Relaxed point defects in CuInS2 (P-4m2)

Each is one defect in a periodic cell, named by the atoms that it adds and removes. Nearby atoms may have rearranged, and its site needn't be the most stable one. Unless it was free, the lattice is the bulk crystal's, which may come from another functional.

In in place of one S atom (Cu12In13S23, charge +1), loosely relaxed in r2SCAN:
48
Lattice="-3.9319 -7.8638 -5.49 3.9319 -7.8638 5.49 -7.8638 3.9319 5.49" pbc="T T T"
In -6.107 -5.923 -2.846
S -2.018 -11.79 -1.201
S -5.898 -7.837 -1.204
S -1.953 -7.82 -1.193
S -5.89 -3.993 -1.218
S -1.931 -3.97 -1.171
Cu -7.825 -7.859 0.034
Cu -3.925 -7.868 -0.002
Cu -7.811 -3.941 0.048
Cu -3.921 -3.924 -0.002
Cu 0.019 -3.937 0.039
In 0.004 -13.748 0.918
S -3.941 -9.816 1.219
S -3.924 -5.9 1.225
S 0 -5.905 1.245
S -7.605 -1.976 1.207
S -3.855 -1.976 1.215
S -0.056 -9.795 1.267
S -7.847 -5.909 1.251
S 0.027 -1.982 1.27
In -5.898 -9.833 2.724
In -5.863 -5.86 2.746
In -9.621 -1.95 2.654
In -2.035 -9.864 2.814
In 1.908 -9.907 2.791
In -1.974 -5.898 2.761
In -9.792 -5.827 2.782
In -5.756 -1.972 2.799
In -1.957 -1.944 2.796
S -5.862 -11.779 4.311
S -5.849 -7.871 4.295
S -1.973 -7.865 4.272
S 1.896 -7.871 4.291
S -5.872 -3.941 4.313
S -1.974 -3.927 4.275
S -5.872 -0.016 4.33
Cu -7.861 -7.446 5.167
Cu -7.881 3.543 5.177
Cu -3.899 -7.864 5.549
Cu -0.045 -7.859 5.548
Cu -7.857 -3.918 5.484
Cu -3.91 -3.937 5.519
Cu -0.033 -3.931 5.531
S -4.023 -5.896 6.742
S -0.259 -5.89 6.704
S -3.932 -1.966 6.726
In -5.9 -1.971 8.227
In -2.101 -5.948 8.292

In in place of one S atom (Cu12In13S23, charge +3), relaxed in r2SCAN:
48
Lattice="-3.9319 -7.8638 -5.49 3.9319 -7.8638 5.49 -7.8638 3.9319 5.49" pbc="T T T"
In -6.101 -5.897 -2.565
S -2.071 -11.803 -1.262
S -5.87 -7.892 -1.166
S -2.012 -7.922 -1.188
S -2.025 -3.892 -1.164
S -5.891 -3.913 -1.144
Cu -0.034 -7.891 -0.006
Cu -7.856 -3.896 0.042
Cu -0.019 -3.915 -0.027
Cu -3.927 -7.884 0.065
Cu -3.944 -3.913 0.088
In 0.005 -13.754 0.739
S -3.938 -9.852 1.221
S -7.859 -5.912 1.185
S -3.94 -5.91 1.232
S -0.054 -5.899 1.184
S -0.039 -1.971 1.221
S -7.861 -1.948 1.233
S -3.935 -1.935 1.224
S -0.059 -9.831 1.252
In -5.926 -9.825 2.668
In -9.823 -5.877 2.677
In -5.9 -5.871 2.724
In -2.033 -9.823 2.801
In -1.985 -5.901 2.761
In -5.867 -1.981 2.76
In -2.011 -1.982 2.774
In -9.64 -1.967 2.941
S 1.877 -7.836 4.246
S -5.877 -11.773 4.264
S -5.904 -7.89 4.271
S -2.003 -7.857 4.291
S -5.937 -3.943 4.275
S -1.991 -3.939 4.279
S -5.918 0.001 4.269
Cu -7.928 -7.458 5.121
Cu -3.94 -0.011 5.444
Cu -3.948 -7.851 5.517
Cu -0.071 -7.835 5.518
Cu -0.07 -3.958 5.516
Cu -3.971 -3.934 5.454
S -3.973 -5.877 6.686
S -0.03 -5.892 6.708
S -3.955 -1.969 6.656
In -5.931 -1.961 8.136
In -5.913 -5.919 8.206
In -2.023 -5.929 8.213
Cu -3.971 -4.32 10.607

In in place of one S atom (Cu12In13S23, charge -1), loosely relaxed in r2SCAN:
48
Lattice="-3.9319 -7.8638 -5.49 3.9319 -7.8638 5.49 -7.8638 3.9319 5.49" pbc="T T T"
In -5.688 -5.923 -2.757
In -2.169 -5.881 -2.766
In -1.977 -9.69 -2.71
S -2.066 -11.719 -1.268
S -5.918 -7.884 -1.084
S -1.923 -7.841 -1.11
S -5.934 -3.934 -1.12
S -1.923 -3.932 -1.11
Cu -3.909 -7.872 0.038
Cu -3.934 -3.869 -0.005
Cu -3.956 -11.811 0.094
Cu -7.88 -7.853 0.083
Cu -7.878 -3.889 0.096
Cu 0.031 -3.915 0.067
In 0 -13.766 0.529
S -0.053 -9.851 1.243
S -3.883 -5.858 1.211
S -3.945 -9.831 1.284
S -7.881 -5.882 1.265
S 0.018 -5.9 1.263
S -3.898 -1.956 1.291
S -7.82 -1.939 1.298
S -0.017 -1.931 1.264
In 1.942 -9.995 2.722
In -5.853 -5.804 2.689
In -2.002 -9.897 2.828
In -5.921 -9.85 2.786
In -1.959 -5.907 2.782
In 1.969 -5.914 2.804
In -5.892 -1.945 2.771
In -1.975 -1.914 2.842
S -5.834 -11.895 4.216
S 1.854 -7.98 4.188
S -5.805 -7.78 4.193
S -1.944 -7.879 4.281
S -5.869 -3.918 4.304
S -1.952 -3.939 4.302
S -5.888 -0.005 4.332
Cu -7.859 -7.402 5.05
Cu -3.892 -7.898 5.526
Cu -7.814 -3.932 5.537
Cu -3.906 -3.934 5.516
Cu -0.015 -7.867 5.557
S -3.963 -5.914 6.71
S -0.017 -5.919 6.743
S -3.952 -1.986 6.766
In -1.953 -6.003 8.171
Cu -3.959 -4.4 10.54

In in place of one Cu atom (Cu11In13S24, charge +2), relaxed in r2SCAN:
48
Lattice="-3.9319 -7.8638 -5.49 3.9319 -7.8638 5.49 -7.8638 3.9319 5.49" pbc="T T T"
In -5.992 -5.89 -2.646
S -1.973 -11.818 -1.215
S -5.869 -7.867 -1.177
S -1.988 -7.863 -1.19
S -5.87 -3.913 -1.187
S -1.982 -3.91 -1.209
Cu -7.808 -3.931 0.043
Cu -3.919 -3.933 0.032
Cu -3.922 -7.864 0.052
S -3.906 -9.848 1.207
S -0.03 -9.814 1.195
S -7.85 -5.908 1.213
S -3.922 -5.894 1.224
S -0.025 -5.899 1.189
S -3.93 -1.967 1.228
S -7.862 -1.947 1.204
S 0.002 -13.627 1.333
S 0.005 -2.095 1.333
In -5.889 -9.733 2.655
In -5.876 -5.884 2.74
In -1.968 -5.908 2.746
In -5.903 -1.988 2.741
In -1.967 -9.827 2.759
In -9.716 -5.895 2.821
In -9.721 -1.966 2.823
In -2.063 -1.981 2.84
S -5.753 -11.803 4.157
S 1.821 -7.864 4.16
S -5.905 -7.861 4.26
S -1.972 -7.865 4.271
S -1.956 -3.96 4.287
S -5.915 -3.934 4.265
S -5.893 -0.01 4.261
Cu -7.868 -7.81 5.438
Cu -3.945 -3.935 5.438
Cu -7.867 -0.031 5.433
Cu -3.942 -7.858 5.458
Cu -0.06 -7.876 5.53
Cu -7.872 -3.924 5.463
Cu 0.002 -3.929 5.478
Cu -3.931 0.004 5.47
S -3.941 -5.887 6.661
S 0.02 -5.89 6.691
S -3.93 -1.98 6.661
In -5.913 -5.989 8.136
In -1.974 -6.005 8.142
In -5.907 -1.88 8.13
In -3.929 -3.93 10.969

In in place of one Cu atom (Cu11In13S24, charge +1, atomic moments summing to 0.7 μB), relaxed in r2SCAN:
48
Lattice="-3.9319 -7.8638 -5.49 3.9319 -7.8638 5.49 -7.8638 3.9319 5.49" pbc="T T T"
In -5.971 -5.865 -2.65
S -1.976 -11.843 -1.209
S -5.882 -7.859 -1.187
S -1.986 -7.857 -1.2
S -5.868 -3.894 -1.165
S -1.96 -3.887 -1.189
Cu -3.929 -7.849 0.028
Cu -3.907 -3.927 0.03
Cu -7.815 -3.93 0.054
S -3.892 -9.833 1.181
S -0.036 -9.817 1.18
S -7.855 -5.907 1.222
S -3.913 -5.89 1.223
S -0.032 -5.903 1.179
S -3.918 -1.965 1.238
S -7.868 -1.948 1.214
S 0.007 -13.566 1.37
S 0.007 -2.141 1.373
In -5.873 -9.76 2.647
In -5.871 -5.886 2.736
In -1.957 -5.914 2.75
In -5.898 -1.986 2.738
In -1.961 -9.833 2.751
In -9.737 -5.911 2.832
In -2.035 -1.995 2.844
In -9.741 -1.942 2.831
S -5.709 -11.805 4.117
S 1.784 -7.874 4.129
S -5.916 -7.868 4.244
S -1.998 -7.874 4.273
S -1.973 -3.978 4.307
S -5.919 -3.936 4.265
S -5.892 -0.005 4.253
Cu -7.872 -7.815 5.423
Cu -7.847 -0.028 5.438
In -7.856 -11.787 5.492
Cu -3.964 -7.865 5.461
Cu -0.065 -7.884 5.52
Cu -7.874 -3.928 5.462
Cu -3.956 -3.936 5.454
Cu -0.002 -3.934 5.482
Cu -3.937 0.009 5.47
S -3.948 -5.898 6.666
S 0.042 -5.905 6.673
S -3.934 -1.971 6.663
In -5.927 -5.977 8.142
In -1.957 -5.984 8.132
In -5.919 -1.906 8.137

One Cu vacancy (Cu23In24S48, charge -1), relaxed in r2SCAN:
95
Lattice="7.8638 0 -10.98 3.9319 11.7957 -5.49 7.8638 3.9319 10.98" pbc="T T T"
In 9.878 9.831 -13.751
S 9.816 7.867 -12.205
S 9.813 11.795 -12.21
S 13.763 11.797 -12.214
Cu 7.848 3.917 -10.951
Cu 11.787 7.862 -10.994
Cu 11.789 11.791 -11.004
S 7.865 1.957 -9.779
S 7.865 5.907 -9.76
S 11.796 5.897 -9.762
S 7.857 9.825 -9.76
S 11.795 9.829 -9.767
S 15.739 13.751 -9.757
In 5.944 1.964 -8.263
In 9.784 1.969 -8.264
In 5.902 5.901 -8.229
In 9.826 5.89 -8.232
In 9.823 9.832 -8.243
In 13.76 9.832 -8.241
In 5.9 9.876 -8.202
S 5.884 3.926 -6.715
S 9.837 3.928 -6.709
S 5.891 7.866 -6.714
S 9.825 7.864 -6.714
S 13.756 7.867 -6.711
S 5.889 11.796 -6.686
S 9.844 11.797 -6.714
S 13.766 11.797 -6.714
Cu 7.857 3.925 -5.505
Cu 11.795 3.929 -5.48
Cu 7.855 7.864 -5.494
Cu 11.788 7.866 -5.492
Cu 7.858 11.788 -5.524
Cu 11.802 11.798 -5.489
Cu 15.734 11.8 -5.492
Cu 3.944 7.881 -5.449
S 3.925 1.967 -4.27
S 7.865 1.959 -4.278
S 3.934 5.884 -4.27
S 7.867 5.891 -4.274
S 11.804 5.904 -4.267
S 3.935 9.847 -4.288
S 7.861 9.829 -4.269
S 11.797 9.832 -4.268
S 15.731 9.833 -4.27
S 11.796 13.762 -4.261
S 15.735 13.764 -4.266
In 5.893 1.965 -2.755
In 9.835 1.969 -2.755
In 9.837 5.894 -2.75
In 5.854 9.833 -2.774
In 1.969 1.921 -2.711
In 1.972 5.891 -2.737
In 5.899 5.905 -2.746
In 13.765 5.851 -2.711
In 9.818 9.83 -2.747
In 13.766 9.818 -2.74
In 13.776 13.764 -2.743
S 1.95 3.927 -1.22
S 5.885 3.932 -1.225
S 9.809 3.93 -1.223
S 13.77 3.932 -1.196
S 5.898 7.868 -1.223
S 9.826 7.861 -1.221
S 13.756 7.859 -1.221
S 9.828 11.794 -1.218
S 13.75 11.794 -1.22
Cu 3.916 3.925 -0.002
Cu 7.847 3.929 -0.001
Cu 11.8 3.922 -0.038
Cu 7.859 7.861 -0.002
Cu 11.79 7.853 0.001
Cu 7.856 11.793 -0.007
Cu 11.788 11.795 0.007
Cu 15.716 11.797 -0.006
S 3.927 1.956 1.22
S 7.863 5.895 1.224
S 11.8 5.884 1.222
S 7.868 9.828 1.218
S 11.796 9.822 1.221
S 11.798 13.753 1.235
In 5.883 1.968 2.746
In 5.895 5.896 2.748
In 9.843 5.898 2.745
In 9.833 9.847 2.753
In 9.835 13.809 2.78
S 5.898 3.933 4.277
S 9.816 3.934 4.276
S 9.817 7.867 4.268
S 9.843 11.803 4.275
Cu 7.857 3.931 5.51
Cu 11.785 3.93 5.49
Cu 7.855 7.862 5.496
Cu 11.783 7.858 5.484
S 7.866 5.904 6.726
